Relaxed point defects in BaSm2O4 (Pnma)

Each is one defect in a periodic cell, named by the atoms that it adds and removes. Nearby atoms may have rearranged, and its site needn't be the most stable one. Unless it was free, the lattice is the bulk crystal's, which may come from another functional.

Sm in place of one O atom (Ba12O47Sm25, charge +5), loosely relaxed in r2SCAN:
84
Lattice="10.5531 0 0 0 10.6609 0 0 0 12.364" pbc="T T T"
O 1.301 6.221 0.126
O 1.339 2.757 0.289
O 1.338 9.679 0.286
O 4.57 2.641 0.919
O 4.57 9.797 0.919
O 4.542 6.219 0.955
Sm 6.186 0.888 1.296
Sm 6.085 4.441 1.348
Sm 9.776 6.219 1.35
Sm 6.086 7.996 1.35
Sm 9.727 2.745 1.426
Sm 9.727 9.692 1.425
Ba 2.847 0.888 1.927
Ba 2.637 4.461 1.865
Ba 2.635 7.977 1.864
O 7.532 6.219 2.008
O 7.526 2.676 2.067
O 7.527 9.761 2.068
O 0.035 0.887 2.528
O 10.399 4.478 2.736
O 10.397 7.961 2.738
O 5.192 0.888 3.52
O 5.178 4.423 3.508
O 5.18 8.016 3.51
O 2.335 2.659 4.162
Ba 7.9 4.517 4.237
O 2.248 6.219 4.215
Ba 7.902 7.92 4.242
O 2.334 9.778 4.162
Ba 7.863 0.886 4.271
Sm 0.817 0.889 4.508
Sm 4.513 2.684 4.777
Sm 0.853 4.453 4.826
Sm 4.515 6.219 4.782
Sm 0.853 7.984 4.828
Sm 4.51 9.753 4.778
O 9.875 2.55 5.125
O 9.88 9.89 5.136
O 9.864 6.217 5.329
O 6.545 6.218 5.984
O 6.93 2.73 6.171
O 6.936 9.706 6.177
O 4.053 4.435 6.369
O 4.052 8.004 6.37
O 4.13 0.888 6.458
O 0.561 4.232 7.138
O 0.564 8.195 7.139
Sm 9.092 2.961 7.176
Sm 9.102 9.476 7.188
Sm 6.074 0.887 7.613
Sm 6.036 4.528 7.612
Sm 9.768 6.216 7.643
Sm 6.037 7.91 7.612
Ba 2.859 2.858 7.955
Ba 2.608 6.219 7.999
Ba 2.853 9.581 7.957
O 8.698 0.892 8.093
O 8.223 4.605 8.382
O 8.224 7.829 8.383
Sm 0.447 0.9 8.573
O 5.427 2.657 8.845
O 5.426 9.779 8.845
O 5.27 6.218 8.884
O 0.291 6.218 9.642
O 0.034 2.501 9.795
O 0.036 9.942 9.779
O 2.624 0.89 9.902
O 3.019 4.411 10.203
O 3.018 8.027 10.203
Ba 7.96 2.676 10.597
Ba 7.857 6.219 10.611
Ba 7.96 9.763 10.598
Sm 4.458 2.704 10.986
Sm 0.818 4.451 10.983
Sm 4.343 6.219 11.015
Sm 0.815 7.989 10.978
Sm 4.458 9.733 10.986
O 5.969 0.888 11.356
O 5.927 4.415 11.393
O 5.927 8.022 11.393
Sm 0.901 0.888 11.534
O 9.266 0.887 12.238
O 9.31 4.421 12.154
O 9.309 8.017 12.152

Sm in place of one O atom (Ba12O47Sm25, charge -1), loosely relaxed in r2SCAN:
84
Lattice="10.5531 0 0 0 10.6609 0 0 0 12.364" pbc="T T T"
O 1.278 2.677 0.201
O 1.255 6.219 0.235
O 1.291 9.77 0.191
O 4.536 2.713 1.036
O 4.532 6.214 0.99
O 4.511 9.728 1.054
Sm 9.768 2.661 1.319
Sm 9.765 9.776 1.325
Sm 6.047 0.899 1.382
Sm 6.128 4.47 1.432
Sm 9.756 6.222 1.382
Sm 6.115 7.992 1.443
Ba 2.589 0.895 1.826
Ba 2.614 4.46 1.857
Ba 2.614 7.988 1.872
O 7.517 2.648 2.02
O 7.521 9.795 2.029
O 7.524 6.227 2.109
O 10.377 0.888 2.673
O 10.387 4.427 2.67
O 10.393 8.011 2.674
O 5.13 0.891 3.526
O 5.137 4.453 3.529
O 5.126 8.006 3.543
O 2.234 2.671 4.084
O 2.236 6.215 4.115
O 2.238 9.771 4.083
Ba 7.949 0.887 4.196
Ba 7.896 4.449 4.352
Ba 7.896 7.991 4.369
Sm 0.826 0.885 4.813
Sm 4.441 2.679 4.82
Sm 0.803 4.445 4.786
Sm 4.473 6.223 4.848
Sm 0.808 7.991 4.792
Sm 4.442 9.777 4.844
O 9.805 2.671 5.21
O 9.778 6.206 5.188
O 9.8 9.767 5.203
O 6.61 2.709 5.916
O 6.604 9.758 5.921
O 6.565 6.215 6.013
O 4.025 0.939 6.403
O 4.029 4.451 6.397
O 4.027 7.975 6.392
O 0.642 0.891 7.076
O 0.662 4.493 7.074
O 0.605 7.898 7.06
Sm 6.409 0.939 7.298
Sm 9.705 2.676 7.525
Sm 9.654 6.205 7.517
Sm 9.685 9.75 7.522
Sm 6.063 4.447 7.598
Sm 6.058 8.011 7.591
Ba 2.357 9.552 7.947
Ba 2.418 2.799 7.964
Ba 2.615 6.207 8.06
O 8.286 7.99 8.233
O 8.39 0.894 8.318
O 8.289 4.424 8.263
Sm 4.155 0.77 8.849
O 5.482 6.226 8.913
O 5.638 2.661 8.983
O 5.706 9.727 9.051
O 0.148 2.689 9.652
O 0.151 6.213 9.651
O 0.079 9.73 9.665
O 3.05 4.526 10.342
O 3.037 7.867 10.334
Ba 7.921 2.655 10.528
Ba 7.956 6.235 10.524
Ba 7.926 9.787 10.539
Sm 0.824 0.868 10.9
Sm 0.802 4.446 10.994
Sm 4.484 6.247 11.031
Sm 0.815 7.988 10.988
Sm 4.478 2.886 11.133
Sm 4.445 9.639 11.142
O 5.853 0.896 11.453
O 6.1 4.503 11.492
O 6.022 7.973 11.524
O 9.313 0.887 12.115
O 9.295 4.459 12.15
O 9.292 7.982 12.158

Sm in place of one O atom (Ba12O47Sm25, charge -3), loosely relaxed in r2SCAN:
84
Lattice="10.5531 0 0 0 10.6609 0 0 0 12.364" pbc="T T T"
O 8.998 0.888 0.033
O 1.226 6.217 0.211
O 1.139 2.819 0.371
O 1.138 9.615 0.369
O 4.585 2.7 0.9
O 4.527 6.22 0.909
O 4.588 9.739 0.898
Sm 6.213 0.888 1.249
Sm 6.121 4.44 1.292
Sm 9.739 6.218 1.348
Sm 6.121 7.996 1.291
Sm 9.677 2.707 1.489
Sm 9.677 9.73 1.489
Ba 2.754 0.888 1.721
Ba 2.623 4.454 1.804
Ba 2.62 7.985 1.806
O 7.465 2.692 2.142
O 7.513 6.219 2.064
O 7.465 9.746 2.142
O 10.341 0.887 2.75
O 10.332 4.481 2.762
O 10.335 7.955 2.759
O 5.153 0.889 3.34
O 5.148 4.446 3.375
O 5.149 7.994 3.374
O 2.276 2.7 4.123
O 2.241 6.218 4.057
O 2.276 9.736 4.123
Ba 7.923 4.458 4.318
Ba 7.921 7.978 4.313
Ba 7.936 0.888 4.412
Sm 4.571 2.661 4.669
Sm 4.519 6.22 4.689
Sm 4.572 9.777 4.67
Sm 0.924 0.888 4.768
Sm 0.842 4.451 4.826
Sm 0.842 7.986 4.826
O 9.858 2.657 5.24
O 9.83 6.219 5.243
O 9.857 9.778 5.239
O 6.574 2.698 5.909
O 6.645 6.223 5.897
O 6.575 9.741 5.909
O 4.151 0.888 6.15
O 4.138 4.567 6.214
O 4.141 7.874 6.215
O 0.709 4.497 7.121
O 0.714 7.941 7.121
Sm 9.689 2.712 7.529
Sm 6.115 4.462 7.501
Sm 6.117 7.976 7.503
Sm 9.686 9.727 7.529
Sm 5.997 0.889 7.582
Ba 2.904 2.873 7.62
Sm 9.716 6.221 7.555
Ba 2.909 9.562 7.628
Ba 2.681 6.218 8.016
O 8.243 0.888 8.117
O 8.288 4.503 8.296
O 8.289 7.933 8.311
O 5.393 6.218 8.799
Sm 1.439 0.891 8.856
O 5.549 2.734 8.867
O 5.549 9.706 8.864
O 0.119 6.218 9.702
O 10.448 2.565 9.845
O 10.45 9.871 9.839
O 2.99 4.511 10.313
O 2.99 7.926 10.318
Ba 7.854 2.664 10.485
Ba 7.91 6.219 10.521
Ba 7.858 9.775 10.487
Sm 4.328 2.62 10.905
Sm 4.329 9.818 10.905
Sm 0.764 4.392 10.959
Sm 4.445 6.219 10.968
Sm 0.764 8.045 10.96
O 5.978 0.888 11.325
Sm 0.641 0.888 11.444
O 5.997 4.463 11.374
O 5.998 7.972 11.37
O 2.949 0.886 11.464
O 9.204 4.445 12.202
O 9.205 7.992 12.203

Sm in place of one O atom (Ba12O47Sm25, charge +2, atomic moments summing to 0.6 μB), loosely relaxed in r2SCAN:
84
Lattice="10.5531 0 0 0 10.6609 0 0 0 12.364" pbc="T T T"
O 1.372 2.664 0.139
O 1.359 9.775 0.146
O 1.245 6.218 0.219
O 4.525 6.219 0.967
O 4.486 2.697 1.142
O 4.489 9.735 1.135
Sm 9.755 2.679 1.297
Sm 9.756 9.759 1.299
Sm 6.022 0.887 1.401
Sm 9.75 6.219 1.366
Sm 6.124 4.469 1.456
Sm 6.126 7.966 1.457
Ba 2.535 0.886 1.904
Ba 2.585 4.486 1.905
Ba 2.585 7.951 1.9
O 7.521 2.628 1.968
O 7.52 9.808 1.971
O 7.519 6.216 2.086
O 10.381 0.89 2.628
O 10.398 4.42 2.647
O 10.396 8.017 2.647
O 5.139 4.441 3.542
O 5.136 7.995 3.541
O 5.192 0.887 3.556
Ba 8.011 0.889 4.101
O 2.231 6.22 4.134
O 2.248 2.654 4.19
O 2.247 9.785 4.187
Ba 7.925 4.455 4.339
Ba 7.925 7.982 4.34
Sm 0.79 0.89 4.827
Sm 4.481 2.688 4.811
Sm 0.792 4.446 4.787
Sm 4.473 6.218 4.839
Sm 0.793 7.994 4.786
Sm 4.479 9.747 4.812
O 9.803 2.661 5.222
O 9.8 6.219 5.203
O 9.802 9.779 5.22
O 6.644 2.728 5.886
O 6.643 9.708 5.883
O 6.582 6.219 5.989
O 4.039 4.446 6.398
O 4.04 7.991 6.398
O 4.187 0.888 6.614
O 0.709 0.889 7.091
Sm 6.519 0.886 7.086
O 0.679 4.469 7.08
O 0.677 7.973 7.078
Sm 9.704 2.682 7.543
Sm 9.681 6.218 7.524
Sm 9.706 9.756 7.541
Sm 6.099 4.477 7.554
Sm 6.099 7.959 7.554
Ba 2.481 2.83 7.909
Ba 2.483 9.606 7.917
Ba 2.633 6.22 8.012
O 8.384 0.89 8.322
O 8.31 4.435 8.27
O 8.312 8.006 8.266
O 5.494 6.218 8.912
O 5.543 2.784 8.976
O 5.553 9.658 8.978
Sm 4.556 0.89 9.075
O 0.191 2.694 9.625
O 0.137 6.221 9.637
O 0.193 9.744 9.626
O 3.009 4.507 10.297
O 3.013 7.933 10.301
Ba 7.824 2.675 10.514
Ba 7.93 6.219 10.527
Ba 7.836 9.761 10.512
Sm 0.748 0.889 10.894
Sm 0.77 4.464 10.965
Sm 4.457 6.215 10.996
Sm 0.771 7.975 10.969
Sm 4.238 2.884 11.344
Sm 4.262 9.55 11.336
O 5.643 0.892 11.375
O 5.93 4.4 11.522
O 5.94 8.029 11.52
O 9.307 0.89 12.055
O 9.265 4.443 12.118
O 9.265 7.994 12.12

Sm in place of one O atom (Ba12O47Sm25, charge +4, atomic moments summing to 0.4 μB), relaxed in r2SCAN:
84
Lattice="10.5531 0 0 0 10.6609 0 0 0 12.364" pbc="T T T"
O 1.305 6.22 0.16
O 1.329 2.751 0.322
O 1.328 9.686 0.32
O 4.556 2.641 0.904
O 4.539 6.219 0.943
O 4.556 9.797 0.904
Sm 6.161 0.888 1.275
Sm 6.084 4.44 1.334
Sm 9.765 6.219 1.339
Sm 6.083 7.997 1.334
Sm 9.727 2.737 1.466
Sm 9.727 9.7 1.465
Ba 2.639 4.463 1.863
Ba 2.638 7.974 1.862
Ba 2.815 0.888 1.965
O 7.516 6.218 2
O 7.509 2.674 2.055
O 7.509 9.762 2.055
O 0.009 0.888 2.576
O 10.411 4.495 2.72
O 10.411 7.943 2.72
O 5.177 0.889 3.497
O 5.17 4.426 3.5
O 5.17 8.012 3.501
Ba 7.857 0.888 4.245
O 2.332 2.647 4.186
Ba 7.894 4.519 4.242
O 2.254 6.218 4.195
Ba 7.894 7.918 4.242
O 2.331 9.791 4.185
Sm 0.802 0.889 4.624
Sm 4.52 2.678 4.775
Sm 0.846 4.459 4.81
Sm 4.511 6.219 4.785
Sm 0.847 7.979 4.81
Sm 4.519 9.76 4.775
O 9.815 2.621 5.043
O 9.816 9.818 5.045
O 9.85 6.219 5.305
O 6.539 6.219 5.979
O 6.955 2.718 6.176
O 6.957 9.72 6.177
O 4.209 0.889 6.425
O 4.06 4.43 6.367
O 4.059 8.009 6.367
O 0.581 4.281 7.114
O 0.583 8.154 7.113
Sm 9.164 2.925 7.159
Sm 9.167 9.512 7.162
Sm 6.12 0.888 7.627
Sm 6.055 4.512 7.606
Sm 9.773 6.218 7.628
Sm 6.055 7.927 7.605
Ba 2.83 2.82 7.89
Ba 2.828 9.616 7.891
Ba 2.618 6.218 8.017
O 8.676 0.89 8.174
O 8.247 4.577 8.349
O 8.247 7.86 8.349
Sm 0.447 0.891 8.713
O 5.415 2.659 8.837
O 5.415 9.779 8.837
O 5.313 6.219 8.881
O 0.275 6.219 9.654
O 0.018 2.594 9.834
O 0.018 9.843 9.826
O 2.669 0.888 9.991
O 3.016 4.419 10.202
O 3.015 8.019 10.202
Ba 7.966 2.681 10.6
Ba 7.872 6.219 10.589
Ba 7.966 9.758 10.599
Sm 4.439 2.693 10.959
Sm 0.818 4.456 10.997
Sm 4.363 6.219 11.003
Sm 0.816 7.983 10.995
Sm 4.439 9.745 10.959
O 5.964 0.888 11.34
O 5.933 4.419 11.384
O 5.933 8.019 11.384
Sm 0.89 0.889 11.581
O 9.297 4.424 12.167
O 9.297 8.014 12.166
O 9.263 0.887 12.251

Sm in place of one O atom (Ba12O47Sm25, charge -2, atomic moments summing to 0.6 μB), loosely relaxed in r2SCAN:
84
Lattice="10.5531 0 0 0 10.6609 0 0 0 12.364" pbc="T T T"
O 8.996 0.887 0.03
O 1.224 6.217 0.203
O 1.145 2.804 0.368
O 1.145 9.631 0.368
O 4.582 2.698 0.896
O 4.531 6.219 0.908
O 4.584 9.741 0.896
Sm 6.217 0.888 1.262
Sm 6.122 4.446 1.301
Sm 9.736 6.218 1.348
Sm 6.121 7.992 1.302
Sm 9.676 2.712 1.5
Sm 9.677 9.724 1.5
Ba 2.761 0.889 1.71
Ba 2.624 4.456 1.806
Ba 2.621 7.982 1.808
O 7.466 2.692 2.146
O 7.512 6.22 2.064
O 7.466 9.746 2.146
O 10.357 0.887 2.746
O 10.331 4.483 2.761
O 10.337 7.952 2.758
O 5.142 0.89 3.34
O 5.149 4.449 3.384
O 5.148 7.992 3.383
O 2.275 2.696 4.125
O 2.238 6.218 4.059
O 2.275 9.741 4.125
Ba 7.916 4.463 4.322
Ba 7.916 7.973 4.321
Ba 7.943 0.888 4.402
Sm 4.569 2.661 4.67
Sm 4.511 6.221 4.697
Sm 4.569 9.779 4.669
Sm 0.918 0.889 4.765
Sm 0.841 4.455 4.817
Sm 0.841 7.983 4.818
O 9.86 2.651 5.245
O 9.827 6.22 5.245
O 9.859 9.784 5.244
O 6.58 2.698 5.913
O 6.623 6.22 5.909
O 6.58 9.74 5.912
O 4.161 0.888 6.168
O 4.129 4.556 6.225
O 4.128 7.889 6.225
O 0.715 4.499 7.119
O 0.719 7.937 7.12
Sm 6.043 0.889 7.543
Sm 9.679 2.731 7.53
Sm 6.109 4.461 7.504
Sm 6.109 7.976 7.505
Sm 9.676 9.707 7.53
Ba 2.891 2.884 7.626
Sm 9.727 6.219 7.552
Ba 2.885 9.562 7.631
Ba 2.679 6.215 8.027
O 8.296 0.888 8.09
O 8.297 4.492 8.268
O 8.298 7.945 8.267
O 5.504 2.695 8.847
O 5.402 6.219 8.805
O 5.502 9.743 8.846
Sm 1.431 0.88 8.891
O 0.114 6.219 9.707
O 10.443 2.554 9.844
O 10.437 9.877 9.84
O 2.994 4.504 10.316
O 2.995 7.935 10.319
Ba 7.862 2.663 10.507
Ba 7.915 6.219 10.519
Ba 7.86 9.776 10.511
Sm 4.351 2.641 10.924
Sm 4.352 9.799 10.926
Sm 0.763 4.394 10.964
Sm 4.444 6.22 10.971
Sm 0.764 8.043 10.966
O 2.952 0.888 11.332
O 5.984 0.889 11.334
O 6.003 4.461 11.373
O 6.004 7.975 11.371
Sm 0.621 0.887 11.469
O 9.206 4.44 12.199
O 9.208 7.997 12.2

Sm in place of one Ba atom (Ba23O96Sm49, charge +1), relaxed in r2SCAN:
168
Lattice="-10.5531 -10.6609 0 10.5531 -10.6609 0 -10.5531 0 12.364" pbc="T T T"
O 1.257 -15.101 0.213
O 1.249 -11.55 0.223
O 1.249 -7.993 0.222
O 1.257 -4.443 0.212
O 1.389 -18.829 0.31
O -9.165 -11.375 0.31
O -6.017 -15.12 0.947
O 4.537 -15.085 0.947
O 4.539 -11.546 0.948
O 4.539 -7.998 0.948
O -6.229 -11.39 1.01
O -6.23 -8.157 1.011
Sm -0.789 -18.662 1.38
Sm -4.455 -16.891 1.378
Sm -0.804 -15.097 1.377
Sm -4.46 -13.345 1.398
Sm 6.098 -13.313 1.379
Sm -0.831 -11.546 1.375
Sm -4.526 -9.773 1.398
Sm 6.105 -9.773 1.384
Sm -0.831 -7.998 1.375
Sm -4.46 -6.199 1.398
Sm -0.803 -4.447 1.377
Sm -0.789 -0.882 1.381
Sm -8.093 -9.772 1.664
Ba 2.627 -16.875 1.847
Ba -7.928 -13.33 1.847
Ba 2.614 -13.322 1.833
Ba 2.609 -9.771 1.834
Ba 2.614 -6.223 1.833
O -3.059 -15.088 2.038
O -3.084 -11.559 2.043
O -3.085 -7.986 2.043
O -3.059 -4.457 2.038
O -3.01 -18.673 2.08
O 7.543 -11.532 2.081
O -10.388 -9.772 2.544
O -0.163 -16.88 2.68
O -0.181 -13.326 2.69
O -0.189 -9.772 2.691
O -0.182 -6.219 2.69
O -0.163 -2.665 2.68
O -5.436 -16.881 3.5
O -5.459 -13.331 3.484
O -5.378 -9.772 3.547
O 5.117 -9.772 3.505
O -5.459 -6.213 3.484
O -5.437 -2.662 3.499
O -8.305 -11.509 3.974
O -8.304 -8.035 3.975
O -8.328 -15.098 4.125
O 2.226 -15.107 4.125
O 2.225 -11.547 4.127
O 2.225 -7.997 4.126
Ba -2.666 -9.772 4.349
Ba -2.658 -16.885 4.351
Ba -2.658 -13.322 4.361
Ba -13.24 -9.772 4.396
Ba -2.657 -6.222 4.361
Ba -2.659 -2.659 4.352
Sm -6.089 -18.656 4.81
Sm -6.088 -15.106 4.812
Sm -9.725 -13.317 4.797
Sm 0.821 -13.327 4.807
Sm -6.099 -11.542 4.78
Sm 4.464 -11.549 4.81
Sm -9.676 -9.772 4.792
Sm 0.809 -9.772 4.811
Sm -6.097 -8.002 4.779
Sm -9.723 -6.226 4.797
Sm 0.821 -6.216 4.807
Sm -6.088 -4.438 4.812
O -0.737 -15.125 5.236
O -0.75 -11.556 5.249
O -11.278 -11.519 5.205
O -11.278 -8.024 5.204
O -0.748 -7.988 5.25
O -0.737 -4.419 5.236
O -4.009 -18.663 5.975
O -4.014 -15.103 5.968
O -4.021 -11.555 5.965
O -14.564 -11.543 5.975
O -4.02 -7.989 5.965
O -4.014 -4.44 5.967
O -6.55 -16.876 6.404
O -6.569 -13.319 6.391
O -6.584 -9.772 6.382
O 4.001 -9.772 6.405
O -6.568 -6.224 6.391
O -6.551 -2.668 6.403
O -9.827 -16.871 7.116
O -9.823 -13.317 7.107
O 0.725 -13.333 7.115
O -9.805 -9.772 7.116
O 0.723 -9.772 7.129
O -9.822 -6.227 7.107
Sm -11.39 -15.097 7.548
Sm -0.837 -15.108 7.548
Sm -11.377 -11.541 7.546
Sm -4.486 -9.771 7.548
Sm -11.379 -8.003 7.546
Sm -4.479 -16.884 7.566
Sm -4.487 -13.322 7.557
Sm -0.842 -11.554 7.552
Sm -15.051 -9.772 7.589
Sm -0.841 -7.99 7.552
Sm -4.487 -6.22 7.557
Sm -4.48 -2.66 7.567
Ba -7.909 -18.651 8.004
Ba -7.907 -15.097 8.011
Ba 2.644 -11.554 8.004
Ba -7.903 -11.547 8.03
Ba -7.902 -7.996 8.028
Ba -7.907 -4.446 8.01
O -12.789 -13.321 8.246
O -2.246 -13.335 8.243
O -12.794 -9.772 8.23
O -2.246 -9.772 8.248
O -12.789 -6.223 8.247
O -2.246 -6.209 8.242
O -5.137 -18.652 8.891
O -5.11 -15.109 8.888
O -15.691 -11.554 8.891
O -5.122 -11.545 8.875
O -5.121 -7.998 8.875
O -5.111 -4.436 8.888
O -10.4 -18.63 9.688
O -10.385 -15.114 9.679
O 0.153 -11.574 9.688
O -10.395 -11.546 9.665
O -10.396 -7.997 9.665
O -10.386 -4.43 9.679
O -7.523 -16.884 10.324
O -7.515 -13.329 10.316
O -18.092 -9.772 10.256
O -7.514 -9.771 10.322
O -7.515 -6.214 10.316
O -7.523 -2.66 10.322
Ba -13.189 -15.1 10.535
Ba -13.203 -11.544 10.538
Ba -2.633 -11.547 10.531
Ba -13.204 -8 10.539
Ba -2.633 -7.997 10.531
Ba -13.189 -4.444 10.535
Sm -9.78 -20.433 10.933
Sm -9.748 -16.849 10.978
Sm -6.113 -15.106 11.003
Sm -9.759 -13.31 10.991
Sm -16.702 -11.528 11.017
Sm -6.106 -11.547 11
Sm -9.763 -9.772 10.988
Sm -16.701 -8.016 11.017
Sm -6.106 -7.996 11
Sm -9.759 -6.234 10.991
Sm -6.113 -4.439 11.003
Sm -9.748 -2.696 10.977
O -4.531 -13.331 11.434
O -15.125 -9.772 11.44
O -4.539 -9.772 11.437
O -4.531 -6.213 11.434
O -15.141 -13.278 11.474
O -15.142 -6.266 11.474
O -11.834 -13.333 12.138
O -11.83 -9.773 12.14
O -1.268 -9.773 12.145
O -11.834 -6.211 12.138
O -11.781 -16.921 12.163
O -11.781 -2.623 12.163

One Ba vacancy (Ba23O96Sm48, charge -2), relaxed in r2SCAN:
167
Lattice="-10.5531 -10.6609 0 10.5531 -10.6609 0 -10.5531 0 12.364" pbc="T T T"
O 1.185 -18.584 0.154
O 1.268 -15.121 0.21
O -9.368 -11.622 0.155
O 1.271 -11.557 0.217
O 1.27 -7.986 0.217
O 1.268 -4.425 0.209
O -6.012 -15.076 0.942
O 4.541 -15.129 0.943
O -5.94 -11.619 0.897
O 4.525 -11.558 0.942
O 4.525 -7.987 0.941
O -5.939 -7.923 0.897
Sm -0.8 -18.676 1.384
Sm -4.456 -16.874 1.368
Sm -0.787 -15.122 1.378
Sm -4.426 -13.324 1.356
Sm 6.097 -13.332 1.37
Sm -0.821 -11.548 1.374
Sm -4.656 -9.771 1.427
Sm 6.098 -9.772 1.378
Sm -0.821 -7.997 1.374
Sm -4.425 -6.22 1.355
Sm -0.787 -4.423 1.378
Sm -0.799 -0.869 1.384
Ba 2.618 -13.42 1.837
Ba 2.615 -9.772 1.835
Ba 2.618 -6.124 1.836
Ba -7.931 -13.007 1.859
Ba -7.93 -6.538 1.86
O -3.064 -18.646 2.039
O 7.489 -11.559 2.039
O -3.046 -11.534 2.047
O -3.046 -8.011 2.047
O -3.029 -15.121 2.072
O -3.028 -4.424 2.072
O -0.178 -16.898 2.701
O -0.17 -13.327 2.691
O -0.165 -9.773 2.685
O -0.171 -6.218 2.691
O -0.179 -2.648 2.701
O -10.929 -9.773 2.774
O -5.445 -16.869 3.496
O -5.413 -13.303 3.508
O 5.097 -9.772 3.492
O -5.41 -6.241 3.508
O -5.445 -2.674 3.496
O -5.282 -9.772 3.632
O 2.226 -11.547 4.13
O 2.226 -7.998 4.129
O -8.327 -15.119 4.152
O 2.226 -15.087 4.153
Ba -2.658 -16.879 4.343
Ba -2.661 -13.314 4.346
O -8.324 -11.617 4.289
Ba -13.188 -9.772 4.349
Ba -2.657 -9.772 4.322
O -8.324 -7.928 4.291
Ba -2.66 -6.231 4.346
Ba -2.658 -2.666 4.343
Sm -9.676 -9.772 4.69
Sm -6.088 -18.648 4.804
Sm -6.086 -15.083 4.8
Sm -9.744 -13.343 4.825
Sm 0.817 -13.316 4.819
Sm 4.465 -11.556 4.804
Sm -6.074 -11.536 4.822
Sm 0.818 -9.773 4.812
Sm -6.073 -8.009 4.822
Sm -9.745 -6.202 4.826
Sm 0.817 -6.228 4.818
Sm -6.086 -4.462 4.798
O -11.315 -11.576 5.246
O -11.315 -7.968 5.246
O -0.765 -15.076 5.253
O -0.74 -11.549 5.252
O -0.739 -7.996 5.252
O -0.765 -4.469 5.252
O -4.021 -18.653 5.961
O -4.007 -15.101 5.97
O -14.574 -11.552 5.961
O -3.993 -11.562 6.002
O -3.993 -7.983 6.002
O -4.007 -4.444 5.969
O -6.552 -16.877 6.401
O -6.528 -13.34 6.428
O -6.526 -9.772 6.432
O 4.002 -9.772 6.399
O -6.527 -6.204 6.427
O -6.553 -2.667 6.4
O -9.816 -16.879 7.132
O -9.82 -13.341 7.132
O 0.735 -13.326 7.132
O -9.811 -9.772 7.064
O 0.737 -9.773 7.11
O -9.821 -6.204 7.133
Sm -11.372 -11.54 7.53
Sm -11.373 -8.005 7.531
Sm -4.479 -16.881 7.556
Sm -11.394 -15.101 7.56
Sm -0.842 -15.104 7.561
Sm -4.473 -13.326 7.576
Sm -0.828 -11.543 7.573
Sm -15.032 -9.772 7.552
Sm -4.463 -9.773 7.572
Sm -0.827 -8.001 7.571
Sm -4.471 -6.219 7.575
Sm -4.479 -2.663 7.556
Ba -7.913 -18.663 8.031
Ba -7.903 -15.105 8.02
Ba -7.911 -11.546 7.985
Ba 2.641 -11.543 8.032
Ba -7.911 -7.999 7.984
Ba -7.903 -4.439 8.02
O -12.792 -13.316 8.236
O -12.787 -9.773 8.23
O -12.792 -6.229 8.236
O -2.23 -13.324 8.273
O -2.231 -9.772 8.26
O -2.229 -6.22 8.271
O -5.105 -18.658 8.868
O -5.12 -15.11 8.878
O -15.658 -11.547 8.868
O -5.11 -11.549 8.887
O -5.11 -7.996 8.886
O -5.12 -4.435 8.878
O -10.383 -18.686 9.672
O -10.409 -15.083 9.669
O -10.379 -11.546 9.666
O 0.171 -11.52 9.672
O -10.381 -7.999 9.666
O -10.409 -4.461 9.669
O -7.515 -16.885 10.285
O -7.516 -13.33 10.303
O -18.047 -9.772 10.252
O -7.504 -9.772 10.296
O -7.516 -6.213 10.301
O -7.516 -2.659 10.285
Ba -13.187 -15.103 10.534
Ba -13.184 -11.541 10.536
Ba -13.184 -8.005 10.536
Ba -2.612 -8.004 10.549
Ba -13.188 -4.442 10.534
Ba -2.613 -11.542 10.551
Sm -9.767 -16.889 10.978
Sm -6.119 -15.118 11.008
Sm -9.753 -13.329 10.992
Sm -6.113 -11.555 10.995
Sm -16.653 -11.538 10.992
Sm -9.743 -9.773 10.986
Sm -16.653 -8.006 10.992
Sm -6.113 -7.988 10.994
Sm -9.754 -6.217 10.991
Sm -6.12 -4.426 11.007
Sm -9.767 -2.656 10.977
Sm -9.67 -20.434 11.106
O -15.074 -13.343 11.398
O -4.551 -13.329 11.426
O -15.107 -9.772 11.419
O -4.544 -9.772 11.435
O -15.073 -6.202 11.398
O -4.551 -6.215 11.425
O -11.858 -16.862 12.141
O -11.831 -13.327 12.148
O -11.792 -9.773 12.124
O -11.832 -6.218 12.149
O -11.858 -2.684 12.14
O -1.274 -9.773 12.164
